Relaxed crystal structures

NdNiRuGe2 (P4/nmm), relaxed in r2SCAN:
{"group": "P4/nmm", "origin": 2, "cell": {"a": 4.225, "c": 9.665}, "sites": [["Nd", "2c", 0.25, 0.25, 0.2541], ["Ni", "2c", 0.25, 0.25, 0.6182], ["Ru", "2a", 0.75, 0.25, 0], ["Ge", "2b", 0.75, 0.25, 0.5], ["Ge", "2c", 0.25, 0.25, 0.8696]]}

NdNiRuAs2 (P4/nmm), relaxed in r2SCAN:
{"group": "P4/nmm", "origin": 2, "cell": {"a": 4.246, "c": 9.499}, "sites": [["Nd", "2c", 0.25, 0.25, 0.2585], ["Ni", "2c", 0.25, 0.25, 0.6137], ["Ru", "2a", 0.75, 0.25, 0], ["As", "2b", 0.75, 0.25, 0.5], ["As", "2c", 0.25, 0.25, 0.8655]]}

NdNiRuSb2 (P4/nmm), relaxed in r2SCAN:
{"group": "P4/nmm", "origin": 2, "cell": {"a": 4.484, "c": 10.103}, "sites": [["Nd", "2c", 0.25, 0.25, 0.2435], ["Ni", "2c", 0.25, 0.25, 0.6176], ["Ru", "2a", 0.75, 0.25, 0], ["Sb", "2b", 0.75, 0.25, 0.5], ["Sb", "2c", 0.25, 0.25, 0.8649]]}

NdNiRuP2 (P4/nmm), relaxed in r2SCAN:
{"group": "P4/nmm", "origin": 2, "cell": {"a": 4.105, "c": 9.236}, "sites": [["Nd", "2c", 0.25, 0.25, 0.2635], ["Ni", "2c", 0.25, 0.25, 0.6085], ["Ru", "2a", 0.75, 0.25, 0], ["P", "2b", 0.75, 0.25, 0.5], ["P", "2c", 0.25, 0.25, 0.8693]]}

NdNiRuSbAs (P4/nmm), relaxed in r2SCAN:
{"group": "P4/nmm", "origin": 2, "cell": {"a": 4.396, "c": 9.749}, "sites": [["Nd", "2c", 0.25, 0.25, 0.2654], ["Ni", "2c", 0.25, 0.25, 0.5979], ["Ru", "2a", 0.75, 0.25, 0], ["As", "2b", 0.75, 0.25, 0.5], ["Sb", "2c", 0.25, 0.25, 0.8581]]}

NdNiRuAsP (P4/nmm), relaxed in r2SCAN:
{"group": "P4/nmm", "origin": 2, "cell": {"a": 4.181, "c": 9.385}, "sites": [["Nd", "2c", 0.25, 0.25, 0.2655], ["Ni", "2c", 0.25, 0.25, 0.5984], ["Ru", "2a", 0.75, 0.25, 0], ["P", "2b", 0.75, 0.25, 0.5], ["As", "2c", 0.25, 0.25, 0.8623]]}
